Relaxed structures from a DFT study of Hf on Ru's site at the antiphase boundary on (110) in RuAl (Pm-3m)

They can include metastable forms and reference structures, such as a clean host or a free molecule. Learned potentials proposed many of the starting structures, and made any amorphous part.

A guest at one site (Al66HfRu65), relaxed in r2SCAN:
132
Lattice="0 8.4377 0 -8.9495 0 0 -1.4916 0.5593 23.3739" pbc="T T T"
Ru -8.94 1.812 0.936
Ru -5.965 1.812 0.931
Ru -2.968 1.812 0.93
Al -7.455 3.922 0.947
Al -4.466 3.919 0.943
Al -1.477 3.922 0.947
Ru -8.939 6.03 0.935
Ru -5.954 6.029 0.939
Ru -2.976 6.03 0.938
Al -7.455 8.14 0.941
Al -4.466 8.143 0.938
Al -1.476 8.14 0.939
Al -7.462 1.815 3.045
Al -4.466 1.811 3.002
Al -1.467 1.814 3.044
Ru -5.957 3.922 3.048
Ru -2.971 3.922 3.047
Al -7.451 6.031 3.044
Al -1.479 6.031 3.043
Ru -8.939 8.137 3.049
Ru -5.961 8.141 3.037
Ru -2.967 8.141 3.036
Ru -8.94 3.928 3.059
Al -4.464 6.033 3.053
Ru -5.928 1.819 5.104
Ru -3.003 1.818 5.103
Ru -5.974 6.029 5.146
Ru -2.952 6.03 5.146
Al -4.465 8.121 5.133
Ru -8.939 1.816 5.172
Al -7.456 3.916 5.18
Al -4.465 3.942 5.162
Al -1.474 3.914 5.181
Ru -8.94 6.031 5.159
Al -7.452 8.145 5.161
Al -1.477 8.146 5.16
Al -7.342 1.788 7.135
Al -1.59 1.789 7.134
Al -4.466 1.803 7.224
Al -4.466 6.01 7.221
Ru -5.94 8.115 7.245
Ru -2.99 8.113 7.243
Ru -5.958 3.922 7.279
Ru -2.974 3.922 7.278
Al -7.456 6.021 7.256
Al -1.474 6.02 7.258
Ru -8.94 3.841 7.448
Ru -8.941 8.183 7.37
Al -4.464 3.917 9.311
Al -7.323 8.055 9.305
Al -1.605 8.053 9.304
Al -4.464 8.213 9.307
Ru -5.969 1.814 9.422
Ru -2.958 1.812 9.417
Hf -8.943 1.913 9.44
Al -7.307 4.095 9.399
Al -1.623 4.096 9.398
Ru -8.938 6.069 9.486
Ru -5.882 6.063 9.478
Ru -3.046 6.062 9.481
Ru -7.419 2.364 11.598
Ru -4.474 2.356 11.552
Ru -1.521 2.361 11.596
Ru -7.462 6.581 11.593
Ru -4.469 6.596 11.595
Ru -1.477 6.581 11.595
Al -8.945 4.423 11.72
Al -5.969 8.68 11.734
Al -2.975 8.683 11.733
Al -5.942 4.479 11.765
Al -2.998 4.477 11.765
Al -8.944 8.673 11.831
Al -8.946 2.381 13.776
Al -5.956 2.387 13.788
Al -2.982 2.387 13.788
Ru -7.459 4.5 13.78
Ru -4.47 4.495 13.789
Ru -1.481 4.5 13.781
Al -8.944 6.602 13.811
Al -5.96 6.604 13.807
Al -2.981 6.603 13.809
Ru -7.441 8.706 13.801
Ru -4.469 8.713 13.775
Ru -1.498 8.704 13.799
Ru -7.454 2.375 15.884
Ru -4.472 2.376 15.891
Ru -1.487 2.376 15.887
Al -8.945 4.483 15.896
Al -5.967 4.485 15.895
Al -2.975 4.486 15.894
Ru -7.456 6.593 15.905
Ru -4.472 6.59 15.899
Ru -1.485 6.592 15.904
Al -8.946 8.708 15.899
Al -5.954 8.705 15.901
Al -2.987 8.704 15.9
Al -8.943 2.375 17.989
Al -5.966 2.375 17.991
Al -2.978 2.375 17.991
Ru -7.454 4.485 18.007
Ru -4.472 4.484 18.004
Ru -1.489 4.484 18.005
Al -8.945 6.594 18.002
Al -5.961 6.594 18
Al -2.981 6.595 17.998
Ru -7.454 8.704 18.005
Ru -4.472 8.706 18.008
Ru -1.488 8.705 18.003
Ru -7.455 2.378 20.101
Ru -4.47 2.378 20.101
Ru -1.487 2.378 20.099
Al -8.944 4.486 20.109
Al -5.961 4.485 20.111
Al -2.979 4.486 20.109
Ru -7.453 6.596 20.106
Ru -4.469 6.597 20.105
Ru -1.487 6.596 20.104
Al -8.944 8.705 20.106
Al -5.962 8.706 20.11
Al -2.977 8.706 20.108
Al -8.946 2.375 22.203
Al -5.96 2.374 22.205
Al -2.972 2.374 22.202
Ru -7.452 4.484 22.214
Ru -4.467 4.483 22.214
Ru -1.485 4.485 22.211
Al -8.942 6.592 22.208
Al -5.959 6.593 22.207
Al -2.977 6.594 22.208
Ru -7.452 8.703 22.211
Ru -4.467 8.702 22.211
Ru -1.483 8.701 22.207

A guest at one site (Al66HfRu65), relaxed in r2SCAN:
132
Lattice="0 8.4377 0 -8.9495 0 0 -1.4916 0.5593 23.3739" pbc="T T T"
Ru -8.939 1.822 0.943
Ru -5.957 1.815 0.932
Ru -2.973 1.817 0.933
Al -7.454 3.925 0.94
Al -4.466 3.925 0.945
Al -1.477 3.925 0.939
Ru -8.939 6.027 0.942
Ru -5.956 6.032 0.932
Ru -2.973 6.032 0.932
Al -7.458 8.143 0.917
Al -4.466 8.144 0.857
Al -1.474 8.144 0.916
Ru -5.976 3.929 3.036
Ru -2.952 3.929 3.036
Ru -8.94 8.147 3.017
Ru -5.901 8.148 2.965
Ru -3.027 8.147 2.965
Al -7.449 1.815 3.058
Al -1.48 1.814 3.057
Al -4.465 1.854 3.051
Ru -8.939 3.927 3.058
Al -7.447 6.042 3.057
Al -4.466 6.004 3.051
Al -1.482 6.042 3.057
Al -1.615 8.15 4.96
Al -7.316 8.15 4.959
Al -4.466 3.931 5.122
Ru -5.95 1.822 5.16
Ru -2.979 1.823 5.159
Al -7.45 3.93 5.162
Al -1.481 3.93 5.162
Ru -5.95 6.043 5.161
Ru -2.981 6.042 5.159
Al -4.466 8.15 5.154
Ru -8.941 1.715 5.266
Ru -8.941 6.142 5.26
Al -4.466 1.765 7.25
Hf -8.939 8.142 7.219
Al -7.337 1.967 7.272
Al -1.594 1.966 7.271
Ru -8.941 3.924 7.29
Ru -5.893 3.927 7.288
Ru -3.038 3.926 7.289
Al -7.343 5.88 7.266
Al -1.59 5.881 7.265
Al -4.466 6.083 7.257
Ru -6.106 8.142 7.295
Ru -2.828 8.142 7.292
Al -7.436 3.959 9.331
Al -1.491 3.96 9.331
Al -4.465 8.172 9.296
Ru -8.937 1.805 9.427
Al -4.464 3.984 9.366
Ru -8.941 6.111 9.417
Ru -5.93 1.847 9.483
Ru -2.993 1.846 9.482
Ru -5.957 6.059 9.483
Ru -2.975 6.06 9.483
Al -7.357 8.214 9.527
Al -1.572 8.213 9.526
Ru -7.457 2.344 11.565
Ru -1.484 2.345 11.567
Ru -4.47 2.363 11.582
Ru -7.46 6.581 11.582
Ru -4.472 6.563 11.586
Ru -1.486 6.58 11.586
Al -8.946 4.455 11.743
Al -5.973 4.452 11.746
Al -2.97 4.452 11.748
Al -8.946 8.678 11.784
Al -5.936 8.676 11.788
Al -3.004 8.676 11.787
Al -8.943 2.372 13.795
Al -5.967 2.376 13.797
Al -2.973 2.376 13.798
Ru -7.455 4.479 13.778
Ru -4.471 4.479 13.774
Ru -1.484 4.479 13.778
Al -8.944 6.591 13.805
Al -5.962 6.587 13.803
Al -2.978 6.587 13.804
Ru -7.451 8.7 13.794
Ru -4.47 8.701 13.8
Ru -1.488 8.7 13.795
Ru -7.454 2.366 15.893
Ru -4.47 2.364 15.891
Ru -1.486 2.366 15.893
Al -8.943 4.476 15.894
Al -5.96 4.475 15.891
Al -2.982 4.475 15.889
Ru -7.453 6.58 15.895
Ru -4.471 6.582 15.895
Ru -1.488 6.58 15.894
Al -8.943 8.694 15.899
Al -5.965 8.694 15.904
Al -2.977 8.694 15.903
Al -8.945 2.37 17.993
Al -5.962 2.369 17.993
Al -2.979 2.369 17.991
Ru -7.452 4.478 18.002
Ru -4.471 4.479 18.001
Ru -1.489 4.479 17.999
Al -8.945 6.587 17.992
Al -5.962 6.588 17.995
Al -2.979 6.588 17.993
Ru -7.455 8.698 18.003
Ru -4.471 8.698 18.002
Ru -1.487 8.698 17.999
Ru -7.455 2.375 20.102
Ru -4.468 2.375 20.101
Ru -1.487 2.377 20.1
Al -8.943 4.483 20.102
Al -5.96 4.482 20.105
Al -2.979 4.483 20.103
Ru -7.455 6.592 20.102
Ru -4.469 6.593 20.101
Ru -1.487 6.589 20.099
Al -8.95 8.701 20.094
Al -5.962 8.702 20.096
Al -2.972 8.701 20.093
Al -8.947 2.375 22.209
Al -5.96 2.373 22.203
Al -2.971 2.375 22.21
Ru -7.45 4.483 22.207
Ru -4.468 4.482 22.207
Ru -1.484 4.483 22.201
Al -8.947 6.591 22.208
Al -5.959 6.592 22.202
Al -2.972 6.591 22.208
Ru -7.46 8.701 22.185
Ru -4.459 8.702 22.184
Ru -1.485 8.702 22.196

A guest at one site (Al66HfRu65), relaxed in r2SCAN:
132
Lattice="0 8.4377 0 -8.9495 0 0 -1.4916 0.5593 23.3739" pbc="T T T"
Ru -8.94 1.816 0.906
Ru -5.908 1.814 0.862
Ru -3.023 1.814 0.864
Al -7.451 3.922 0.946
Al -1.48 3.922 0.945
Al -4.466 3.955 0.934
Ru -5.976 6.033 0.925
Ru -2.953 6.034 0.925
Al -7.453 8.146 0.948
Al -4.466 8.114 0.933
Al -1.478 8.147 0.948
Ru -8.94 6.034 0.951
Al -7.328 1.816 2.86
Al -1.601 1.815 2.86
Ru -5.947 3.927 3.042
Ru -2.98 3.926 3.042
Al -4.464 6.034 3
Ru -5.945 8.144 3.042
Ru -2.984 8.144 3.041
Al -4.466 1.818 3.051
Ru -8.94 3.832 3.139
Al -7.45 6.036 3.058
Al -1.48 6.036 3.059
Ru -8.94 8.238 3.14
Hf -8.94 1.811 5.147
Ru -6.121 1.817 5.167
Ru -2.81 1.817 5.164
Al -4.466 3.856 5.162
Al -7.336 4.089 5.166
Al -1.594 4.088 5.166
Ru -8.94 6.04 5.171
Ru -5.867 6.036 5.167
Ru -3.062 6.035 5.169
Al -7.329 7.98 5.165
Al -1.602 7.98 5.165
Al -4.465 8.21 5.165
Ru -8.94 3.841 7.207
Ru -8.94 8.231 7.203
Al -4.467 1.808 7.257
Ru -5.948 3.922 7.298
Ru -2.985 3.92 7.296
Al -7.45 6.029 7.262
Al -4.466 6.029 7.314
Al -1.483 6.029 7.262
Ru -5.952 8.138 7.301
Ru -2.982 8.138 7.3
Al -7.338 1.813 7.439
Al -1.595 1.813 7.438
Al -7.457 3.942 9.317
Al -1.474 3.942 9.316
Al -4.465 3.958 9.343
Al -7.462 8.157 9.32
Al -4.465 8.151 9.34
Al -1.47 8.157 9.32
Ru -8.942 1.82 9.505
Ru -5.932 1.826 9.539
Ru -2.998 1.826 9.54
Ru -8.942 6.026 9.475
Ru -5.973 6.04 9.493
Ru -2.959 6.041 9.494
Ru -7.451 2.362 11.603
Ru -4.471 2.365 11.628
Ru -1.488 2.361 11.607
Ru -7.457 6.58 11.581
Ru -4.472 6.571 11.587
Ru -1.487 6.579 11.584
Al -8.945 4.458 11.731
Al -5.966 4.455 11.743
Al -2.976 4.455 11.742
Al -8.945 8.676 11.741
Al -5.964 8.664 11.746
Al -2.978 8.665 11.747
Al -8.942 2.385 13.808
Al -5.966 2.385 13.813
Al -2.975 2.385 13.813
Ru -7.455 4.495 13.775
Ru -4.47 4.494 13.778
Ru -1.484 4.495 13.774
Al -8.943 6.604 13.798
Al -5.963 6.602 13.8
Al -2.977 6.603 13.799
Ru -7.454 8.71 13.777
Ru -4.47 8.709 13.776
Ru -1.485 8.71 13.777
Ru -7.455 2.374 15.894
Ru -4.47 2.374 15.893
Ru -1.486 2.374 15.892
Al -8.944 4.486 15.888
Al -5.963 4.485 15.889
Al -2.978 4.486 15.887
Ru -7.453 6.593 15.891
Ru -4.47 6.593 15.891
Ru -1.487 6.593 15.89
Al -8.943 8.704 15.889
Al -5.962 8.705 15.889
Al -2.979 8.704 15.888
Al -8.949 2.376 17.982
Al -5.962 2.377 17.984
Al -2.975 2.376 17.981
Ru -7.455 4.488 17.998
Ru -4.47 4.488 17.997
Ru -1.488 4.489 17.994
Al -8.944 6.595 17.989
Al -5.962 6.594 17.991
Al -2.978 6.595 17.989
Ru -7.454 8.704 17.999
Ru -4.471 8.704 17.998
Ru -1.487 8.703 17.994
Ru -7.461 2.379 20.079
Ru -4.462 2.379 20.078
Ru -1.486 2.378 20.087
Al -8.948 4.488 20.1
Al -5.961 4.487 20.098
Al -2.972 4.488 20.101
Ru -7.453 6.598 20.098
Ru -4.469 6.598 20.097
Ru -1.486 6.597 20.092
Al -8.949 8.705 20.101
Al -5.96 8.706 20.099
Al -2.972 8.706 20.101
Al -5.958 2.376 22.132
Al -8.95 2.376 22.182
Al -2.968 2.377 22.183
Ru -7.453 4.487 22.198
Ru -4.465 4.488 22.198
Ru -1.484 4.493 22.205
Al -8.949 6.595 22.206
Al -5.96 6.595 22.208
Al -2.968 6.595 22.206
Ru -7.453 8.703 22.199
Ru -4.464 8.702 22.198
Ru -1.484 8.698 22.206

A guest at one site (Al66HfRu65), relaxed in r2SCAN:
132
Lattice="0 8.4377 0 -8.9495 0 0 -1.4916 0.5593 23.3739" pbc="T T T"
Hf -8.941 1.816 0.947
Ru -6.125 1.813 0.947
Ru -2.805 1.815 0.942
Al -4.467 3.846 0.944
Al -7.334 4.091 0.944
Al -1.598 4.092 0.944
Ru -8.94 6.032 0.949
Ru -5.856 6.032 0.944
Ru -3.074 6.032 0.946
Al -7.335 7.975 0.945
Al -1.597 7.975 0.945
Al -4.466 8.221 0.943
Ru -8.939 3.829 2.969
Ru -8.937 8.231 2.971
Al -4.465 1.814 3.057
Ru -5.947 3.924 3.065
Ru -2.984 3.924 3.063
Al -7.45 6.032 3.059
Al -4.465 6.032 3.124
Al -1.48 6.032 3.06
Ru -5.946 8.14 3.066
Ru -2.984 8.14 3.064
Al -7.337 1.813 3.246
Al -1.594 1.812 3.245
Ru -8.94 1.816 5.204
Ru -5.91 1.815 5.236
Ru -3.021 1.815 5.235
Al -7.452 3.919 5.166
Al -1.48 3.919 5.165
Al -4.465 3.95 5.18
Ru -8.94 6.035 5.162
Ru -5.977 6.035 5.186
Ru -2.954 6.034 5.185
Al -7.452 8.146 5.167
Al -4.465 8.113 5.181
Al -1.48 8.145 5.166
Al -7.454 1.805 7.284
Al -4.466 1.806 7.331
Al -1.481 1.805 7.284
Ru -8.942 3.921 7.29
Ru -5.96 3.918 7.299
Ru -2.974 3.918 7.298
Al -7.456 6.024 7.268
Al -4.466 6.024 7.266
Al -1.477 6.024 7.268
Ru -8.941 8.13 7.291
Ru -5.959 8.134 7.301
Ru -2.974 8.134 7.299
Al -7.453 3.951 9.326
Al -4.466 3.952 9.329
Al -1.479 3.951 9.325
Al -7.452 8.168 9.327
Al -4.465 8.166 9.332
Al -1.479 8.168 9.326
Ru -8.941 1.828 9.488
Ru -5.961 1.827 9.496
Ru -2.97 1.827 9.496
Ru -8.94 6.046 9.485
Ru -5.957 6.046 9.485
Ru -2.973 6.045 9.485
Ru -7.455 2.364 11.582
Ru -4.471 2.366 11.584
Ru -1.486 2.365 11.582
Ru -7.452 6.582 11.578
Ru -4.47 6.583 11.578
Ru -1.484 6.582 11.577
Al -8.944 4.46 11.732
Al -5.962 4.46 11.733
Al -2.979 4.461 11.731
Al -8.944 8.676 11.732
Al -5.963 8.677 11.735
Al -2.978 8.676 11.733
Al -8.948 2.385 13.783
Al -5.962 2.385 13.786
Al -2.973 2.385 13.783
Ru -7.453 4.493 13.767
Ru -4.469 4.494 13.767
Ru -1.486 4.495 13.764
Al -8.942 6.603 13.787
Al -5.96 6.604 13.789
Al -2.979 6.604 13.787
Ru -7.453 8.711 13.767
Ru -4.469 8.711 13.767
Ru -1.486 8.709 13.764
Ru -7.46 2.376 15.865
Ru -4.463 2.375 15.864
Ru -1.487 2.377 15.872
Al -8.949 4.489 15.88
Al -5.962 4.486 15.879
Al -2.973 4.488 15.88
Ru -7.452 6.594 15.881
Ru -4.471 6.594 15.881
Ru -1.487 6.595 15.873
Al -8.949 8.706 15.88
Al -5.962 8.707 15.878
Al -2.974 8.706 15.88
Al -5.961 2.376 17.917
Al -8.954 2.375 17.962
Al -2.97 2.376 17.963
Ru -7.456 4.488 17.987
Ru -4.468 4.488 17.986
Ru -1.487 4.492 17.991
Al -8.953 6.595 17.98
Al -5.962 6.595 17.986
Al -2.969 6.594 17.98
Ru -7.455 8.704 17.986
Ru -4.468 8.703 17.986
Ru -1.488 8.698 17.99
Ru -7.408 2.378 20.024
Ru -4.516 2.377 20.026
Ru -1.486 2.378 20.064
Al -8.951 4.483 20.108
Al -5.961 4.514 20.093
Al -2.971 4.483 20.106
Ru -7.474 6.596 20.079
Ru -4.448 6.597 20.078
Ru -1.486 6.597 20.099
Al -8.95 8.708 20.107
Al -5.962 8.677 20.093
Al -2.97 8.708 20.106
Al -8.831 2.375 22.025
Al -3.087 2.375 22.022
Al -5.959 6.594 22.145
Al -5.961 2.374 22.21
Ru -7.441 4.486 22.198
Ru -4.477 4.486 22.197
Al -8.947 6.593 22.209
Al -2.972 6.593 22.21
Ru -7.442 8.7 22.198
Ru -4.476 8.701 22.197
Ru -1.485 4.396 22.293
Ru -1.485 8.791 22.294

A guest at one site (Al66HfRu65), relaxed in r2SCAN:
132
Lattice="0 8.4377 0 -8.9495 0 0 -1.4916 0.5593 23.3739" pbc="T T T"
Ru -5.956 1.723 0.864
Al -7.443 3.923 0.948
Al -4.471 3.922 0.947
Ru -5.956 6.121 0.865
Al -1.482 8.142 0.943
Ru -8.949 1.816 0.959
Ru -2.964 1.814 0.96
Al -1.483 3.923 1.012
Ru -8.95 6.029 0.959
Ru -2.965 6.029 0.961
Al -7.562 8.142 1.133
Al -4.354 8.142 1.135
Al -7.442 1.81 3.056
Al -4.472 1.81 3.056
Al -1.481 1.846 3.07
Ru -8.916 3.923 3.076
Ru -5.956 3.923 3.057
Ru -2.997 3.923 3.078
Al -7.442 6.037 3.057
Al -4.472 6.038 3.058
Al -1.482 6.001 3.07
Ru -8.99 8.141 3.13
Ru -5.957 8.143 3.092
Ru -2.922 8.143 3.129
Ru -8.938 1.818 5.174
Ru -5.956 1.822 5.171
Ru -2.976 1.818 5.174
Al -7.441 3.924 5.179
Al -4.474 3.925 5.179
Al -1.482 3.924 5.171
Ru -8.938 6.035 5.174
Ru -5.958 6.03 5.171
Ru -2.974 6.034 5.174
Al -7.442 8.143 5.193
Al -4.473 8.142 5.192
Al -1.483 8.143 5.243
Al -7.446 1.808 7.263
Al -4.469 1.808 7.264
Al -1.483 1.806 7.266
Ru -8.943 3.917 7.291
Ru -5.957 3.917 7.298
Ru -2.973 3.917 7.291
Al -7.445 6.024 7.263
Al -4.47 6.024 7.262
Al -1.482 6.025 7.266
Ru -8.935 8.136 7.307
Ru -5.957 8.136 7.298
Ru -2.981 8.135 7.308
Al -7.451 3.952 9.325
Al -4.463 3.952 9.325
Al -1.483 3.953 9.324
Al -7.444 8.171 9.332
Al -4.47 8.172 9.334
Al -1.481 8.171 9.332
Ru -8.939 1.829 9.477
Ru -5.957 1.83 9.478
Ru -2.973 1.829 9.478
Ru -8.939 6.046 9.477
Ru -5.958 6.046 9.478
Ru -2.974 6.047 9.477
Ru -7.452 2.364 11.572
Ru -4.471 2.364 11.573
Ru -1.486 2.362 11.573
Ru -7.453 6.579 11.572
Ru -4.471 6.58 11.573
Ru -1.488 6.581 11.572
Al -8.947 4.457 11.725
Al -5.96 4.457 11.725
Al -2.978 4.457 11.726
Al -8.94 8.675 11.716
Al -5.966 8.676 11.717
Al -2.98 8.676 11.718
Ru -4.475 8.711 13.743
Ru -1.48 8.712 13.742
Al -8.94 2.386 13.788
Al -5.965 2.385 13.787
Al -2.978 2.384 13.784
Ru -7.453 4.492 13.752
Ru -4.467 4.492 13.759
Ru -1.488 4.492 13.759
Al -8.941 6.602 13.786
Al -5.964 6.602 13.787
Al -2.978 6.603 13.784
Ru -7.453 8.711 13.751
Al -2.978 8.704 15.807
Ru -7.452 2.379 15.879
Ru -4.472 2.375 15.876
Ru -1.486 2.375 15.876
Al -8.936 4.485 15.871
Al -5.969 4.485 15.871
Al -2.979 4.486 15.879
Ru -7.454 6.587 15.879
Ru -4.472 6.592 15.876
Ru -1.485 6.591 15.876
Al -8.937 8.705 15.857
Al -5.969 8.704 15.857
Ru -4.42 8.706 17.919
Ru -1.539 8.704 17.921
Al -8.939 2.371 17.992
Al -5.968 2.372 17.993
Al -2.979 2.408 17.98
Ru -7.454 4.486 17.992
Ru -4.494 4.486 17.974
Ru -1.463 4.486 17.972
Al -8.938 6.599 17.993
Al -5.968 6.599 17.994
Al -2.98 6.563 17.98
Ru -7.453 8.704 17.958
Al -9.056 8.705 19.915
Al -5.848 8.706 19.917
Al -2.977 4.486 20.038
Ru -4.46 2.38 20.091
Ru -1.496 2.381 20.089
Al -8.939 4.487 20.102
Al -5.967 4.486 20.101
Ru -4.461 6.594 20.091
Ru -1.497 6.595 20.09
Al -2.979 8.705 20.107
Ru -7.454 2.289 20.185
Ru -7.454 6.686 20.186
Al -2.976 2.299 22.212
Al -9.056 2.541 22.211
Al -5.845 2.541 22.212
Ru -7.451 4.484 22.212
Ru -4.369 4.485 22.211
Ru -1.583 4.484 22.213
Al -9.056 6.428 22.212
Al -5.845 6.427 22.212
Al -2.976 6.67 22.212
Ru -10.27 8.703 22.209
Hf -7.451 8.703 22.212
Ru -4.632 8.703 22.214
